Relaxed structures from a DFT study of atomic Cl adsorbed on Mo(321) precovered with 16.2 Si per nm²

They can include metastable forms and reference structures, such as a clean host or a free molecule. Learned potentials proposed many of the starting structures, and made any amorphous part.

A slab (ClMo66Si18), relaxed in rev-vdW-DF2 with the first 30 atoms held:
85
Lattice="9.9571 0 0 -1.9914 11.1768 0 0 0 25" pbc="T T F"
Mo 0 0 6
Mo 7.966 1.863 6
Mo 5.974 3.726 6
Mo 3.983 5.588 6
Mo 1.991 7.451 6
Mo 0 9.314 6
Mo 2.987 0.532 6.841
Mo 0.996 2.395 6.841
Mo 8.961 4.258 6.841
Mo 6.97 6.121 6.841
Mo 4.978 7.983 6.841
Mo 2.987 9.846 6.841
Mo 5.974 1.065 7.683
Mo 3.983 2.927 7.683
Mo 1.991 4.79 7.683
Mo 0 6.653 7.683
Mo 7.966 8.516 7.683
Mo 5.974 10.379 7.683
Mo 8.961 1.597 8.525
Mo 6.97 3.46 8.525
Mo 4.978 5.322 8.525
Mo 2.987 7.185 8.525
Mo 0.996 9.048 8.525
Mo -0.996 10.911 8.525
Mo 3.983 0.266 9.366
Mo 1.991 2.129 9.366
Mo 0 3.992 9.366
Mo 7.966 5.854 9.366
Mo 5.974 7.717 9.366
Mo 3.983 9.58 9.366
Mo 6.968 0.805 10.182
Mo 4.974 2.661 10.183
Mo 2.989 4.524 10.198
Mo 1.009 6.393 10.229
Mo -0.988 8.246 10.208
Mo 6.973 10.115 10.189
Mo 0.045 1.314 11.047
Mo 7.998 3.181 11.035
Mo 6.017 5.04 11.045
Mo 4.002 6.913 11.045
Mo 2.023 8.769 11.055
Mo 0.03 10.63 11.055
Mo 3.005 1.834 11.909
Mo 1.008 3.717 11.886
Mo -0.957 5.564 11.909
Mo 6.996 7.437 11.864
Mo 5.002 9.302 11.87
Mo 3.014 11.172 11.894
Mo 7.988 0.524 12.65
Mo 5.975 2.396 12.682
Mo 3.99 4.238 12.69
Mo 0.024 7.963 12.727
Mo 7.947 9.812 12.718
Mo 2.019 6.088 12.787
Mo 8.99 2.918 13.539
Mo 5.013 6.617 13.457
Mo 0.989 1.014 13.635
Mo 7.038 4.779 13.566
Mo 3.052 8.515 13.608
Mo 1.056 10.366 13.555
Mo 1.961 3.449 14.328
Mo 4.09 10.996 14.342
Mo 7.987 7.218 14.364
Mo 3.967 1.606 14.477
Mo -0.02 5.303 14.544
Mo 5.97 8.955 14.456
Si 8.86 0.211 14.963
Si 6.844 2.108 15.043
Si 5.077 4.056 14.972
Si 1.08 7.673 14.99
Si -0.914 9.634 14.99
Si 3.73 7.055 15.655
Si 6.036 6.256 15.802
Si 0.358 2.372 15.925
Si 2.17 10.439 15.877
Si 2.138 0.512 16.048
Si 8.314 3.586 16.057
Si 2.18 5.263 16.058
Si 3.472 3.144 16.419
Si 4.137 9.259 16.405
Si 8.307 5.917 16.625
Si 7.704 8.536 16.604
Si 6.175 10.347 16.996
Si 0.581 6.622 17.093
Cl 3.627 2.921 18.482

A slab (ClMo66Si18), relaxed in rev-vdW-DF2 with the first 30 atoms held:
85
Lattice="9.9571 0 0 -1.9914 11.1768 0 0 0 25" pbc="T T F"
Mo 0 0 6
Mo 7.966 1.863 6
Mo 5.974 3.726 6
Mo 3.983 5.588 6
Mo 1.991 7.451 6
Mo 0 9.314 6
Mo 2.987 0.532 6.841
Mo 0.996 2.395 6.841
Mo 8.961 4.258 6.841
Mo 6.97 6.121 6.841
Mo 4.978 7.983 6.841
Mo 2.987 9.846 6.841
Mo 5.974 1.065 7.683
Mo 3.983 2.927 7.683
Mo 1.991 4.79 7.683
Mo 0 6.653 7.683
Mo 7.966 8.516 7.683
Mo 5.974 10.379 7.683
Mo 8.961 1.597 8.525
Mo 6.97 3.46 8.525
Mo 4.978 5.322 8.525
Mo 2.987 7.185 8.525
Mo 0.996 9.048 8.525
Mo -0.996 10.911 8.525
Mo 3.983 0.266 9.366
Mo 1.991 2.129 9.366
Mo 0 3.992 9.366
Mo 7.966 5.854 9.366
Mo 5.974 7.717 9.366
Mo 3.983 9.58 9.366
Mo 6.972 0.794 10.175
Mo 4.974 2.662 10.177
Mo 2.984 4.525 10.198
Mo 1.012 6.39 10.229
Mo -0.992 8.247 10.198
Mo 6.973 10.109 10.191
Mo 7.995 3.184 11.028
Mo 6.019 5.054 11.049
Mo 2.03 8.773 11.049
Mo 0.05 1.316 11.06
Mo 4.021 6.912 11.067
Mo 0.028 10.636 11.053
Mo 3.002 1.827 11.912
Mo 1.02 3.698 11.874
Mo -0.968 5.557 11.9
Mo 7.009 7.417 11.905
Mo 5.001 9.282 11.887
Mo 3.017 11.162 11.89
Mo 7.969 0.523 12.641
Mo 5.973 2.393 12.64
Mo 3.992 4.247 12.648
Mo 0.022 7.968 12.701
Mo 7.95 9.832 12.711
Mo 2.026 6.101 12.77
Mo 8.966 2.883 13.516
Mo 1.06 10.353 13.534
Mo 7.019 4.741 13.623
Mo 5.033 6.592 13.592
Mo 3.034 8.502 13.614
Mo 1.036 1.027 13.718
Mo 4.048 1.632 14.441
Mo 2.06 3.479 14.371
Mo 0.052 5.229 14.416
Mo 8.032 7.264 14.353
Mo 5.963 8.997 14.392
Mo 4.035 11.013 14.371
Si 8.885 0.248 14.932
Si 6.797 2.248 15.049
Si 4.907 4.096 14.974
Si 0.995 7.651 14.975
Si -0.895 9.727 15.034
Si 3.588 7.003 15.677
Si 0.131 2.696 15.813
Si 1.871 10.645 15.937
Si 8.069 5.293 16.14
Si 6.134 6.76 16.103
Si 2.219 1.424 16.314
Si 2.005 5.289 16.253
Si 3.847 9.289 16.303
Si 7.587 8.718 16.655
Si 3.49 3.407 16.787
Si 5.883 10.455 16.827
Si 8.01 3.053 16.915
Si 0.059 6.57 16.922
Cl 7.589 2.606 18.908

A slab (ClMo66Si18), relaxed in rev-vdW-DF2 with the first 30 atoms held:
85
Lattice="9.9571 0 0 -1.9914 11.1768 0 0 0 25" pbc="T T F"
Mo 0 0 6
Mo 7.966 1.863 6
Mo 5.974 3.726 6
Mo 3.983 5.588 6
Mo 1.991 7.451 6
Mo 0 9.314 6
Mo 2.987 0.532 6.841
Mo 0.996 2.395 6.841
Mo 8.961 4.258 6.841
Mo 6.97 6.121 6.841
Mo 4.978 7.983 6.841
Mo 2.987 9.846 6.841
Mo 5.974 1.065 7.683
Mo 3.983 2.927 7.683
Mo 1.991 4.79 7.683
Mo 0 6.653 7.683
Mo 7.966 8.516 7.683
Mo 5.974 10.379 7.683
Mo 8.961 1.597 8.525
Mo 6.97 3.46 8.525
Mo 4.978 5.322 8.525
Mo 2.987 7.185 8.525
Mo 0.996 9.048 8.525
Mo -0.996 10.911 8.525
Mo 3.983 0.266 9.366
Mo 1.991 2.129 9.366
Mo 0 3.992 9.366
Mo 7.966 5.854 9.366
Mo 5.974 7.717 9.366
Mo 3.983 9.58 9.366
Mo 6.97 0.799 10.19
Mo 4.974 2.654 10.179
Mo 2.983 4.523 10.191
Mo 1.002 6.394 10.223
Mo -0.99 8.244 10.205
Mo 6.975 10.123 10.205
Mo 7.996 3.174 11.039
Mo 6.022 5.044 11.026
Mo 4.001 6.918 11.03
Mo 0.046 1.318 11.063
Mo 2.018 8.776 11.056
Mo 0.026 10.636 11.054
Mo 3.002 1.82 11.923
Mo 1.003 3.722 11.884
Mo -0.966 5.56 11.916
Mo 7.001 7.44 11.86
Mo 5.006 9.303 11.873
Mo 3.022 11.162 11.892
Mo 3.99 4.241 12.634
Mo 7.981 0.515 12.702
Mo 5.964 2.399 12.668
Mo 0.015 7.968 12.728
Mo 7.969 9.82 12.728
Mo 2.001 6.094 12.777
Mo 5.001 6.611 13.43
Mo 8.981 2.927 13.524
Mo 7.012 4.764 13.591
Mo 3.073 8.479 13.59
Mo 1.078 10.338 13.583
Mo 1.006 1.045 13.681
Mo 2.062 3.493 14.339
Mo 7.979 7.224 14.348
Mo 4.037 10.983 14.354
Mo 4.008 1.623 14.471
Mo 5.985 8.964 14.45
Mo -0.01 5.298 14.585
Si 4.95 4.029 14.93
Si 8.925 0.171 14.994
Si 6.875 2.069 15.007
Si 1.095 7.661 14.966
Si -0.829 9.748 15.028
Si 6.043 6.214 15.743
Si 3.755 7.052 15.669
Si 0.198 2.72 15.838
Si 2.069 10.554 15.897
Si 8.103 3.76 16.056
Si 2.225 5.264 16.139
Si 2.143 1.463 16.227
Si 4.167 9.265 16.318
Si 7.81 8.609 16.565
Si 8.297 6.118 16.701
Si 3.571 3.331 16.762
Si 6.196 10.312 17.001
Si 0.632 6.667 17.091
Cl 1.405 10.246 17.892

A slab (ClMo66Si18), relaxed in rev-vdW-DF2 with the first 30 atoms held:
85
Lattice="9.9571 0 0 -1.9914 11.1768 0 0 0 25" pbc="T T F"
Mo 0 0 6
Mo 7.966 1.863 6
Mo 5.974 3.726 6
Mo 3.983 5.588 6
Mo 1.991 7.451 6
Mo 0 9.314 6
Mo 2.987 0.532 6.841
Mo 0.996 2.395 6.841
Mo 8.961 4.258 6.841
Mo 6.97 6.121 6.841
Mo 4.978 7.983 6.841
Mo 2.987 9.846 6.841
Mo 5.974 1.065 7.683
Mo 3.983 2.927 7.683
Mo 1.991 4.79 7.683
Mo 0 6.653 7.683
Mo 7.966 8.516 7.683
Mo 5.974 10.379 7.683
Mo 8.961 1.597 8.525
Mo 6.97 3.46 8.525
Mo 4.978 5.322 8.525
Mo 2.987 7.185 8.525
Mo 0.996 9.048 8.525
Mo -0.996 10.911 8.525
Mo 3.983 0.266 9.366
Mo 1.991 2.129 9.366
Mo 0 3.992 9.366
Mo 7.966 5.854 9.366
Mo 5.974 7.717 9.366
Mo 3.983 9.58 9.366
Mo 6.978 0.794 10.184
Mo 4.983 2.664 10.173
Mo 2.979 4.522 10.191
Mo 0.998 6.384 10.221
Mo -0.991 8.245 10.208
Mo 6.973 10.116 10.201
Mo 6.021 5.049 11.045
Mo 4.004 6.913 11.046
Mo 2.026 8.767 11.048
Mo 0.025 10.638 11.042
Mo 0.042 1.328 11.071
Mo 8.003 3.189 11.052
Mo 3.007 1.834 11.901
Mo 1.009 3.703 11.894
Mo -0.974 5.568 11.912
Mo 6.996 7.428 11.874
Mo 4.995 9.277 11.884
Mo 3.029 11.156 11.866
Mo 5.974 2.401 12.639
Mo 3.991 4.246 12.639
Mo 7.979 0.532 12.676
Mo 0.016 7.971 12.722
Mo 7.943 9.822 12.713
Mo 1.995 6.079 12.759
Mo 4.982 6.601 13.513
Mo 1.074 10.351 13.484
Mo 8.97 2.899 13.588
Mo 7.025 4.792 13.629
Mo 3.023 8.454 13.638
Mo 1.042 1.042 13.687
Mo 4.01 10.951 14.329
Mo 4.045 1.604 14.411
Mo 2.089 3.477 14.391
Mo 8.047 7.248 14.383
Mo 5.966 8.96 14.426
Mo 0.072 5.259 14.48
Si 8.931 0.17 14.937
Si 4.992 4.011 14.906
Si 6.811 2.063 14.972
Si 1.047 7.557 15.016
Si -0.79 9.842 15.022
Si 3.649 7.024 15.749
Si 0.292 2.578 15.829
Si 6.037 6.475 15.861
Si 1.894 10.548 15.892
Si 2.114 5.249 16.243
Si 8.068 5.32 16.235
Si 2.336 1.361 16.337
Si 3.943 9.299 16.325
Si 7.734 8.805 16.54
Si 8.119 2.991 16.689
Si 3.687 3.291 16.716
Si -0.493 7.13 16.863
Si 5.983 10.444 16.912
Cl 1.513 5.249 18.296

A slab (ClMo66Si18), relaxed in rev-vdW-DF2 with the first 30 atoms held:
85
Lattice="9.9571 0 0 -1.9914 11.1768 0 0 0 25" pbc="T T F"
Mo 0 0 6
Mo 7.966 1.863 6
Mo 5.974 3.726 6
Mo 3.983 5.588 6
Mo 1.991 7.451 6
Mo 0 9.314 6
Mo 2.987 0.532 6.841
Mo 0.996 2.395 6.841
Mo 8.961 4.258 6.841
Mo 6.97 6.121 6.841
Mo 4.978 7.983 6.841
Mo 2.987 9.846 6.841
Mo 5.974 1.065 7.683
Mo 3.983 2.927 7.683
Mo 1.991 4.79 7.683
Mo 0 6.653 7.683
Mo 7.966 8.516 7.683
Mo 5.974 10.379 7.683
Mo 8.961 1.597 8.525
Mo 6.97 3.46 8.525
Mo 4.978 5.322 8.525
Mo 2.987 7.185 8.525
Mo 0.996 9.048 8.525
Mo -0.996 10.911 8.525
Mo 3.983 0.266 9.366
Mo 1.991 2.129 9.366
Mo 0 3.992 9.366
Mo 7.966 5.854 9.366
Mo 5.974 7.717 9.366
Mo 3.983 9.58 9.366
Mo 6.977 0.799 10.175
Mo 4.98 2.665 10.168
Mo 2.983 4.526 10.187
Mo 1 6.391 10.232
Mo -0.995 8.248 10.215
Mo 6.972 10.11 10.201
Mo 7.999 3.186 11.037
Mo 6.029 5.046 11.045
Mo 4 6.917 11.038
Mo 2.027 8.768 11.045
Mo 0.019 10.628 11.044
Mo 0.045 1.31 11.062
Mo 3.001 1.832 11.896
Mo 1.003 3.711 11.884
Mo -0.976 5.574 11.935
Mo 7.007 7.434 11.898
Mo 5.002 9.299 11.894
Mo 3.022 11.163 11.863
Mo 5.965 2.393 12.629
Mo 3.99 4.245 12.63
Mo 7.963 0.523 12.657
Mo 0.01 7.96 12.741
Mo 2.002 6.077 12.768
Mo 7.953 9.815 12.766
Mo 8.97 2.893 13.528
Mo 4.993 6.607 13.461
Mo 1.085 10.379 13.481
Mo 7.013 4.781 13.623
Mo 3 8.481 13.605
Mo 1.043 1.027 13.654
Mo 4.044 1.614 14.436
Mo 2.079 3.441 14.365
Mo 5.86 8.934 14.448
Mo 4.021 10.966 14.401
Mo 0.017 5.209 14.516
Mo 7.997 7.314 14.458
Si 8.925 0.206 14.899
Si 4.949 4.066 14.935
Si 6.749 2.135 14.997
Si 1.034 7.564 14.981
Si -0.72 9.842 15.092
Si 3.676 6.994 15.653
Si 0.29 2.47 15.827
Si 6.025 6.303 15.822
Si 1.82 10.587 15.91
Si 8.218 3.488 16.145
Si 2.153 5.207 16.192
Si 2.361 1.385 16.411
Si 7.577 8.93 16.45
Si 3.803 9.253 16.353
Si 8.302 5.79 16.501
Si 3.631 3.357 16.785
Si 5.746 10.613 16.792
Si 0.498 6.582 17.106
Cl 7.84 8.48 18.493

A slab (Mo66Si18), relaxed in rev-vdW-DF2 with the first 30 atoms held:
84
Lattice="9.9571 0 0 -1.9914 11.1768 0 0 0 25" pbc="T T F"
Mo 0 0 6
Mo 7.966 1.863 6
Mo 5.974 3.726 6
Mo 3.983 5.588 6
Mo 1.991 7.451 6
Mo 0 9.314 6
Mo 2.987 0.532 6.841
Mo 0.996 2.395 6.841
Mo 8.961 4.258 6.841
Mo 6.97 6.121 6.841
Mo 4.978 7.983 6.841
Mo 2.987 9.846 6.841
Mo 5.974 1.065 7.683
Mo 3.983 2.927 7.683
Mo 1.991 4.79 7.683
Mo 0 6.653 7.683
Mo 7.966 8.516 7.683
Mo 5.974 10.379 7.683
Mo 8.961 1.597 8.525
Mo 6.97 3.46 8.525
Mo 4.978 5.322 8.525
Mo 2.987 7.185 8.525
Mo 0.996 9.048 8.525
Mo -0.996 10.911 8.525
Mo 3.983 0.266 9.366
Mo 1.991 2.129 9.366
Mo 0 3.992 9.366
Mo 7.966 5.854 9.366
Mo 5.974 7.717 9.366
Mo 3.983 9.58 9.366
Mo 6.975 0.795 10.177
Mo 4.978 2.664 10.168
Mo 2.984 4.528 10.197
Mo 1.011 6.387 10.232
Mo -0.992 8.245 10.198
Mo 6.971 10.111 10.191
Mo 8.003 3.187 11.042
Mo 2.03 8.768 11.049
Mo 0.027 10.632 11.041
Mo 0.046 1.327 11.068
Mo 6.024 5.05 11.055
Mo 4.023 6.911 11.067
Mo 3.005 1.829 11.904
Mo 1.017 3.7 11.885
Mo -0.966 5.555 11.909
Mo 7.009 7.42 11.906
Mo 4.999 9.282 11.883
Mo 3.011 11.159 11.876
Mo 7.963 0.529 12.65
Mo 5.965 2.395 12.615
Mo 3.995 4.25 12.642
Mo 0.023 7.968 12.696
Mo 7.95 9.838 12.7
Mo 2.018 6.088 12.784
Mo 1.052 10.356 13.526
Mo 8.961 2.878 13.58
Mo 7.023 4.752 13.627
Mo 5.036 6.594 13.592
Mo 3.026 8.489 13.615
Mo 1.051 1.027 13.659
Mo 8.027 7.286 14.342
Mo 4.051 1.621 14.438
Mo 2.088 3.466 14.383
Mo 0.058 5.241 14.433
Mo 5.952 9.009 14.387
Mo 4.017 10.973 14.37
Si 8.936 0.231 14.918
Si 6.725 2.163 14.978
Si 4.921 4.094 14.961
Si 0.992 7.646 14.972
Si -0.899 9.71 15.025
Si 3.575 6.97 15.666
Si 0.28 2.54 15.817
Si 1.845 10.613 15.928
Si 6.121 6.837 16.121
Si 8.093 5.482 16.201
Si 2.015 5.252 16.271
Si 3.824 9.259 16.304
Si 2.35 1.424 16.407
Si 8.113 3.153 16.553
Si 7.521 8.804 16.666
Si 3.568 3.43 16.805
Si 5.802 10.555 16.791
Si 0.147 6.589 16.969
